Relaxed structures: Fd-3m C(110) on P63/mmc CaIn2P2(0001)

8 cells of C(110) on 5 of CaIn2P2(0001), with [001] along [1-100]; the film is strained by +0.2% and −1.8% in the plane and +0.3% along its normal. The learned potential PET-MAD placed the film on the substrate, for up to three pairs of terminations. DFT then relaxed up to 6 Å on each side of the interface, with the rest of the substrate held and the rest of the film rigid, and the same atoms of each slab alone.

The strained slab of Fd-3m C(110) alone (C176H16), relaxed in r2SCAN+rVV10:
192
Lattice="0 6.9899 0 -10.089 -3.4949 0 0 0 26.88" pbc="T T F"
C -9.514 -2.692 6.787
C -8.252 0.128 6.787
C -5.729 0.127 6.787
C -3.209 0.131 6.79
C -0.686 0.125 6.788
C -9.513 0.804 6.787
C -6.99 0.803 6.788
C -4.47 0.807 6.787
C -1.945 0.804 6.792
C -8.253 3.622 6.789
C -5.731 3.626 6.786
C -3.21 3.622 6.79
C -0.685 3.623 6.789
C -6.993 4.301 6.787
C -4.47 4.302 6.789
C -1.948 4.297 6.788
C -9.514 -1.687 7.859
C -6.992 -1.684 7.861
C -8.254 -0.877 7.86
C -5.73 -0.877 7.861
C -3.207 -0.876 7.861
C -9.513 1.809 7.861
C -6.99 1.809 7.862
C -4.472 1.811 7.86
C -1.948 1.809 7.866
C -8.252 2.616 7.863
C -5.732 2.621 7.859
C -3.21 2.617 7.863
C -0.685 2.617 7.861
C -4.468 5.306 7.864
C -1.947 5.303 7.86
C -0.686 6.111 7.862
C -9.513 -2.593 9.153
C -8.251 0.031 9.153
C -5.729 0.033 9.153
C -3.211 0.031 9.154
C -0.685 0.032 9.153
C -9.512 0.899 9.154
C -6.991 0.9 9.155
C -4.469 0.903 9.152
C -1.949 0.897 9.156
C -8.253 3.528 9.154
C -5.734 3.527 9.154
C -3.207 3.528 9.154
C -0.687 3.528 9.154
C -6.993 4.397 9.153
C -4.471 4.393 9.155
C -1.947 4.397 9.154
C -9.511 -1.718 10.41
C -6.989 -1.718 10.41
C -8.25 -0.844 10.41
C -5.727 -0.844 10.41
C -3.205 -0.844 10.41
C -9.511 1.777 10.41
C -6.989 1.777 10.41
C -4.466 1.777 10.41
C -1.944 1.777 10.41
C -8.25 2.651 10.41
C -5.727 2.651 10.41
C -3.205 2.651 10.41
C -0.683 2.651 10.41
C -4.466 5.272 10.41
C -1.944 5.272 10.41
C -0.683 6.146 10.41
C -9.511 -2.592 11.673
C -8.25 0.029 11.673
C -5.727 0.029 11.673
C -3.205 0.029 11.673
C -0.683 0.029 11.673
C -9.511 0.903 11.673
C -6.989 0.903 11.673
C -4.466 0.903 11.673
C -1.944 0.903 11.673
C -8.25 3.524 11.673
C -5.727 3.524 11.673
C -3.205 3.524 11.673
C -0.683 3.524 11.673
C -6.989 4.398 11.673
C -4.466 4.398 11.673
C -1.944 4.398 11.673
C -9.511 -1.718 12.935
C -6.989 -1.718 12.935
C -8.25 -0.844 12.935
C -5.727 -0.844 12.935
C -3.205 -0.844 12.935
C -9.511 1.777 12.935
C -6.989 1.777 12.935
C -4.466 1.777 12.935
C -1.944 1.777 12.935
C -8.25 2.651 12.935
C -5.727 2.651 12.935
C -3.205 2.651 12.935
C -0.683 2.651 12.935
C -4.466 5.272 12.935
C -1.944 5.272 12.935
C -0.683 6.146 12.935
C -9.511 -2.592 14.197
C -8.25 0.029 14.197
C -5.727 0.029 14.197
C -3.205 0.029 14.197
C -0.683 0.029 14.197
C -9.511 0.903 14.197
C -6.989 0.903 14.197
C -4.466 0.903 14.197
C -1.944 0.903 14.197
C -8.25 3.524 14.197
C -5.727 3.524 14.197
C -3.205 3.524 14.197
C -0.683 3.524 14.197
C -6.989 4.398 14.197
C -4.466 4.398 14.197
C -1.944 4.398 14.197
C -9.511 -1.718 15.46
C -6.989 -1.718 15.46
C -8.25 -0.844 15.46
C -5.727 -0.844 15.46
C -3.205 -0.844 15.46
C -9.511 1.777 15.46
C -6.989 1.777 15.46
C -4.466 1.777 15.46
C -1.944 1.777 15.46
C -8.25 2.651 15.46
C -5.727 2.651 15.46
C -3.205 2.651 15.46
C -0.683 2.651 15.46
C -4.466 5.272 15.46
C -1.944 5.272 15.46
C -0.683 6.146 15.46
C -9.511 -2.592 16.717
C -8.25 0.028 16.716
C -5.728 0.028 16.716
C -3.205 0.028 16.716
C -0.683 0.028 16.716
C -9.511 0.903 16.717
C -6.989 0.903 16.717
C -4.467 0.903 16.717
C -1.945 0.903 16.717
C -8.25 3.523 16.716
C -5.728 3.523 16.716
C -3.205 3.523 16.716
C -0.683 3.523 16.716
C -6.989 4.397 16.717
C -4.467 4.397 16.717
C -1.945 4.398 16.717
C -9.511 -1.716 17.975
C -6.989 -1.716 17.975
C -8.25 -0.847 17.975
C -5.728 -0.847 17.975
C -3.206 -0.847 17.975
C -9.511 1.778 17.975
C -6.989 1.778 17.975
C -4.467 1.778 17.975
C -1.945 1.778 17.975
C -8.25 2.647 17.975
C -5.728 2.647 17.975
C -3.206 2.647 17.975
C -0.683 2.647 17.975
C -4.467 5.273 17.975
C -1.945 5.273 17.975
C -0.683 6.142 17.975
C -9.511 -2.608 19.211
C -8.25 0.044 19.211
C -5.728 0.044 19.211
C -3.206 0.044 19.211
C -0.683 0.044 19.211
C -9.511 0.887 19.211
C -6.989 0.887 19.211
C -4.467 0.887 19.211
C -1.944 0.887 19.211
C -8.25 3.539 19.211
C -5.728 3.539 19.211
C -3.206 3.539 19.211
C -0.683 3.539 19.211
C -6.989 4.382 19.211
C -4.467 4.382 19.211
C -1.944 4.382 19.211
H -9.511 -2.001 20.116
H -6.989 -2.001 20.116
H -8.251 -0.563 20.116
H -5.729 -0.563 20.116
H -3.207 -0.563 20.116
H -9.511 1.494 20.116
H -6.989 1.493 20.116
H -4.467 1.494 20.116
H -1.945 1.494 20.116
H -8.251 2.932 20.116
H -5.729 2.932 20.116
H -3.207 2.932 20.116
H -0.684 2.932 20.116
H -4.467 4.989 20.116
H -1.945 4.989 20.116
H -0.684 6.426 20.116
